Relaxed structures: MgCN2

Films of MgCN2 with (110) faces were cut to different thicknesses. Each has the bulk's composition, and bare surfaces. Indices refer to the conventional cell of the ordered crystal (I-42d). The in-plane lattice was held at the bulk's, and all atoms relaxed.

MgCN2 (I-42d), relaxed in PBEsol:
{"group": "I-42d", "cell": {"a": 8.919, "c": 5.584}, "sites": [["C", "8d", 0.0673, 0.25, 0.625], ["Mg", "8d", 0.0486, 0.75, 0.125], ["N", "16e", 0.0697, 0.1931, 0.8254]]}

The (110) surface of MgCN2 (I-42d), 6.3 Å film, relaxed in HSE06:
16
Lattice="6.9594 0.0714 0 -2.2279 5.0327 0 0 0 17.7501" pbc="T T F"
N 3.539 4.21 6.518
C 5.592 0.22 7.048
N 1.987 1.338 7.287
Mg 3.706 2.458 7.419
N 5.428 1.333 7.627
C 2.165 0.213 7.733
Mg 0.278 2.194 7.949
N 0.128 4.156 8.226
N 3.796 2.771 9.524
Mg 5.148 1.341 9.801
C 3.118 3.644 10.017
N 0.096 1.982 10.123
Mg 0.42 4.013 10.331
N 2.405 4.532 10.463
C 0.809 1.112 10.702
N 1.463 0.282 11.232

The (110) surface of MgCN2 (I-42d), 6.3 Å film, relaxed in PBEsol:
16
Lattice="6.8973 0 0 -2.2605 5.1061 0 0 0 17.7501" pbc="T T F"
N 3.451 4.211 6.546
C 5.525 0.162 7.07
N 1.95 1.32 7.29
Mg 3.66 2.454 7.429
N 5.351 1.289 7.634
C 2.135 0.184 7.733
Mg 0.267 2.222 7.951
N 0.074 4.187 8.217
N 3.747 2.76 9.533
Mg 5.073 1.296 9.799
C 3.065 3.65 10.017
N 0.086 2.011 10.116
Mg 0.359 4.047 10.321
N 2.349 4.55 10.46
C 0.803 1.125 10.68
N 1.46 0.276 11.204

The (110) surface of MgCN2 (I-42d), 6.3 Å film, relaxed in r2SCAN:
16
Lattice="6.8812 -0.0024 0 -2.257 5.0982 0 0 0 17.7501" pbc="T T F"
N 3.435 4.204 6.557
C 5.506 0.157 7.077
N 1.942 1.312 7.289
Mg 3.647 2.449 7.438
N 5.333 1.279 7.639
C 2.125 0.18 7.727
Mg 0.263 2.217 7.945
N 0.068 4.181 8.208
N 3.741 2.758 9.542
Mg 5.063 1.293 9.806
C 3.062 3.644 10.023
N 0.092 2.007 10.111
Mg 0.359 4.042 10.312
N 2.348 4.54 10.462
C 0.806 1.125 10.673
N 1.46 0.281 11.193

The (110) surface of MgCN2 (I-42d), 9.5 Å film, relaxed in HSE06 (doubtful: the cells may differ in a second way, such as a distortion that only some of them made, so their differences needn't come from the stated change):
24
Lattice="6.9594 0.0714 0 -2.2279 5.0327 0 0 0 20.9036" pbc="T T F"
N 3.528 4.188 6.605
C 5.595 0.211 7.125
N 1.979 1.321 7.492
Mg 3.728 2.421 7.458
N 5.435 1.329 7.684
C 2.182 0.214 7.97
Mg 0.233 2.212 8.045
N 0.173 4.172 8.49
N 3.829 2.862 9.529
C 3.168 3.675 10.104
N 0.108 1.956 10.213
Mg 5.063 1.474 10.3
Mg 0.469 3.955 10.603
N 2.473 4.508 10.691
C 0.803 1.123 10.8
N 1.463 0.31 11.375
N 4.767 1.692 12.413
C 4.548 2.766 12.933
Mg 2.598 4.764 12.859
N 0.842 3.81 13.22
N 4.345 3.873 13.412
Mg -0.866 4.902 13.445
C 1.001 2.692 13.779
N 1.162 1.636 14.299

The (110) surface of MgCN2 (I-42d), 9.5 Å film, relaxed in PBEsol (doubtful: the cells may differ in a second way, such as a distortion that only some of them made, so their differences needn't come from the stated change):
24
Lattice="6.8973 0 0 -2.2605 5.1061 0 0 0 20.9036" pbc="T T F"
N 3.434 4.198 6.664
C 5.524 0.15 7.199
N 1.941 1.301 7.516
Mg 3.676 2.415 7.486
N 5.354 1.272 7.769
C 2.153 0.186 8.003
Mg 0.23 2.247 8.082
N 0.123 4.209 8.523
N 3.789 2.866 9.536
C 3.121 3.691 10.107
Mg 4.994 1.418 10.234
N 0.103 1.982 10.216
Mg 0.415 3.971 10.669
N 2.421 4.536 10.687
C 0.803 1.138 10.796
N 1.471 0.313 11.367
N 4.701 1.656 12.381
Mg 2.549 4.8 12.821
C 4.471 2.739 12.901
N 0.775 3.825 13.135
N 4.259 3.854 13.388
Mg -0.903 4.968 13.418
C 0.945 2.703 13.704
N 1.116 1.645 14.24

The (110) surface of MgCN2 (I-42d), 9.5 Å film, relaxed in r2SCAN (doubtful: the cells may differ in a second way, such as a distortion that only some of them made, so their differences needn't come from the stated change):
24
Lattice="6.8812 -0.0024 0 -2.257 5.0982 0 0 0 20.9036" pbc="T T F"
N 3.419 4.191 6.67
C 5.507 0.148 7.198
N 1.936 1.292 7.51
Mg 3.666 2.412 7.494
N 5.34 1.267 7.761
C 2.146 0.182 7.989
Mg 0.228 2.239 8.073
N 0.118 4.201 8.506
N 3.779 2.86 9.548
C 3.117 3.685 10.114
N 0.11 1.98 10.214
Mg 4.986 1.421 10.257
Mg 0.417 3.972 10.647
N 2.422 4.528 10.69
C 0.805 1.137 10.79
N 1.467 0.312 11.355
N 4.687 1.651 12.398
Mg 2.541 4.787 12.83
C 4.458 2.73 12.914
N 0.771 3.817 13.143
N 4.248 3.84 13.394
Mg -0.904 4.962 13.41
C 0.938 2.698 13.706
N 1.107 1.643 14.233

The (110) surface of MgCN2 (I-42d), 12.6 Å film, relaxed in HSE06 (doubtful: the cells may differ in a second way, such as a distortion that only some of them made, so their differences needn't come from the stated change):
32
Lattice="6.9594 0.0714 0 -2.2279 5.0327 0 0 0 24.057" pbc="T T F"
N 3.545 4.219 6.806
C 5.611 0.227 7.35
N 1.986 1.316 7.636
Mg 3.725 2.432 7.641
N 5.448 1.335 7.936
C 2.188 0.225 8.154
Mg 0.274 2.236 8.259
N 0.177 4.2 8.707
N 3.78 2.831 9.692
Mg 5.089 1.43 10.302
C 3.153 3.66 10.289
N 0.144 1.949 10.384
Mg 0.473 3.959 10.858
N 2.496 4.51 10.889
C 0.762 1.083 11.01
N 1.34 0.235 11.627
N 4.771 1.754 12.43
C 4.532 2.752 13.047
N 0.828 3.772 13.168
Mg 2.597 4.899 13.199
N 4.306 3.791 13.673
C 1.017 2.714 13.768
Mg -0.862 4.814 13.755
N 1.208 1.693 14.365
N 4.845 0.247 15.35
Mg 4.006 3.888 15.798
C 4.208 1.12 15.903
N -1.033 4.485 16.121
Mg 1.541 1.465 16.416
N 3.536 2.003 16.421
C -0.323 3.619 16.707
N 0.339 2.8 17.251

The (110) surface of MgCN2 (I-42d), 12.6 Å film, relaxed in PBEsol (doubtful: the cells may differ in a second way, such as a distortion that only some of them made, so their differences needn't come from the stated change):
32
Lattice="6.8973 0 0 -2.2605 5.1061 0 0 0 24.057" pbc="T T F"
N 3.454 4.223 6.856
C 5.544 0.169 7.401
N 1.95 1.298 7.661
Mg 3.678 2.428 7.669
N 5.372 1.289 7.979
C 2.16 0.198 8.182
Mg 0.269 2.266 8.29
N 0.128 4.235 8.733
N 3.733 2.829 9.714
Mg 5.018 1.385 10.298
C 3.103 3.672 10.309
N 0.139 1.973 10.4
Mg 0.413 3.987 10.887
N 2.445 4.535 10.909
C 0.758 1.093 11.023
N 1.338 0.23 11.638
N 4.697 1.717 12.419
C 4.448 2.727 13.034
N 0.766 3.792 13.148
Mg 2.537 4.928 13.17
C 0.963 2.724 13.748
N 4.213 3.777 13.657
Mg -0.892 4.875 13.759
N 1.163 1.691 14.343
N 4.806 0.199 15.324
Mg 3.908 3.877 15.767
C 4.168 1.087 15.875
N -1.059 4.548 16.078
Mg 1.497 1.463 16.388
N 3.495 1.982 16.396
C -0.346 3.668 16.656
N 0.319 2.835 17.201

The (110) surface of MgCN2 (I-42d), 12.6 Å film, relaxed in r2SCAN (doubtful: the cells may differ in a second way, such as a distortion that only some of them made, so their differences needn't come from the stated change):
32
Lattice="6.8812 -0.0024 0 -2.257 5.0982 0 0 0 24.057" pbc="T T F"
N 3.436 4.215 6.861
C 5.524 0.164 7.402
N 1.943 1.288 7.659
Mg 3.665 2.424 7.675
N 5.355 1.279 7.979
C 2.151 0.192 8.173
Mg 0.264 2.257 8.283
N 0.121 4.225 8.72
N 3.728 2.829 9.72
Mg 5.006 1.386 10.311
C 3.1 3.668 10.311
N 0.144 1.97 10.397
Mg 0.415 3.982 10.874
N 2.444 4.527 10.906
C 0.763 1.094 11.015
N 1.341 0.234 11.624
N 4.678 1.712 12.433
C 4.43 2.718 13.042
N 0.758 3.78 13.151
Mg 2.525 4.916 13.183
C 0.953 2.717 13.746
N 4.198 3.764 13.66
Mg -0.896 4.87 13.746
N 1.153 1.689 14.337
N 4.8 0.199 15.337
Mg 3.904 3.869 15.774
C 4.164 1.084 15.884
N -1.05 4.54 16.078
Mg 1.494 1.463 16.382
N 3.493 1.974 16.398
C -0.339 3.666 16.655
N 0.322 2.837 17.196

The (110) surface of MgCN2 (I-42d), 15.8 Å film, relaxed in HSE06 (doubtful: the cells may differ in a second way, such as a distortion that only some of them made, so their differences needn't come from the stated change):
40
Lattice="6.9594 0.0714 0 -2.2279 5.0327 0 0 0 27.2105" pbc="T T F"
N 3.534 4.217 6.974
C 5.603 0.227 7.516
N 1.977 1.312 7.805
Mg 3.717 2.428 7.802
N 5.442 1.336 8.1
C 2.175 0.224 8.33
Mg 0.266 2.237 8.43
N 0.16 4.201 8.891
N 3.771 2.833 9.854
Mg 5.081 1.438 10.481
N 0.144 1.942 10.546
C 3.145 3.659 10.452
Mg 0.458 3.95 11.046
N 2.489 4.509 11.055
C 0.762 1.088 11.187
N 1.343 0.252 11.818
N 4.785 1.76 12.594
C 4.541 2.748 13.232
N 0.825 3.739 13.337
Mg 2.614 4.868 13.289
N 4.305 3.774 13.874
Mg -0.866 4.832 13.921
C 1.062 2.713 13.979
N 1.305 1.724 14.616
N 4.822 0.288 15.393
C 4.242 1.124 16.024
Mg 3.938 3.986 16.165
N -0.991 4.473 16.155
Mg 1.601 1.402 16.729
N 3.624 1.978 16.664
C -0.335 3.623 16.758
N 0.291 2.797 17.357
N 3.639 4.236 18.319
Mg 3.746 2.273 18.781
C 5.655 0.26 18.88
N 1.962 1.301 19.11
N 5.457 1.348 19.406
Mg 0.237 2.392 19.409
C 2.124 0.191 19.694
N 0.054 4.182 20.236

The (110) surface of MgCN2 (I-42d), 15.8 Å film, relaxed in PBEsol (doubtful: the cells may differ in a second way, such as a distortion that only some of them made, so their differences needn't come from the stated change):
40
Lattice="6.8973 0 0 -2.2605 5.1061 0 0 0 27.2105" pbc="T T F"
N 3.438 4.219 7.037
C 5.535 0.168 7.579
N 1.942 1.293 7.842
Mg 3.67 2.423 7.842
N 5.368 1.29 8.154
C 2.147 0.196 8.371
Mg 0.263 2.269 8.468
N 0.109 4.235 8.928
N 3.725 2.829 9.886
Mg 5.011 1.393 10.486
C 3.095 3.671 10.479
N 0.14 1.966 10.574
Mg 0.401 3.976 11.087
N 2.436 4.535 11.078
C 0.759 1.097 11.21
N 1.341 0.244 11.838
N 4.712 1.726 12.597
C 4.456 2.724 13.235
N 0.76 3.759 13.333
Mg 2.551 4.897 13.279
N 4.209 3.759 13.878
Mg -0.898 4.897 13.931
C 1.008 2.724 13.975
N 1.263 1.726 14.613
N 4.79 0.244 15.373
C 4.207 1.097 16.001
Mg 3.849 3.976 16.123
N -1.013 4.535 16.133
N 3.588 1.966 16.636
Mg 1.562 1.393 16.725
C -0.353 3.671 16.731
N 0.277 2.829 17.325
N 3.558 4.235 18.283
Mg 3.711 2.268 18.742
C 5.596 0.196 18.84
N 1.919 1.29 19.057
N 5.391 1.293 19.368
Mg 0.222 2.423 19.369
C 2.086 0.168 19.632
N -0.011 4.219 20.173

The (110) surface of MgCN2 (I-42d), 15.8 Å film, relaxed in r2SCAN (doubtful: the cells may differ in a second way, such as a distortion that only some of them made, so their differences needn't come from the stated change):
40
Lattice="6.8812 -0.0024 0 -2.257 5.0982 0 0 0 27.2105" pbc="T T F"
N 3.422 4.215 7.038
C 5.516 0.166 7.577
N 1.938 1.287 7.84
Mg 3.66 2.422 7.847
N 5.351 1.281 8.152
C 2.141 0.193 8.36
Mg 0.259 2.261 8.46
N 0.105 4.227 8.913
N 3.724 2.833 9.891
Mg 5 1.394 10.498
C 3.094 3.669 10.482
N 0.143 1.961 10.569
Mg 0.402 3.972 11.071
N 2.436 4.527 11.079
C 0.762 1.097 11.2
N 1.342 0.248 11.822
N 4.691 1.716 12.609
C 4.439 2.712 13.241
N 0.756 3.745 13.332
Mg 2.541 4.884 13.292
N 4.197 3.744 13.878
Mg -0.9 4.885 13.919
C 0.999 2.713 13.969
N 1.25 1.718 14.601
N 4.783 0.246 15.388
C 4.202 1.096 16.01
Mg 3.843 3.971 16.139
N -1.005 4.528 16.132
N 3.584 1.96 16.641
Mg 1.559 1.395 16.712
C -0.346 3.67 16.728
N 0.283 2.835 17.319
N 3.545 4.226 18.298
C 5.581 0.192 18.85
Mg 3.7 2.26 18.751
N 1.91 1.283 19.058
N 5.378 1.285 19.371
Mg 0.219 2.423 19.363
C 2.076 0.167 19.633
N -0.018 4.216 20.172
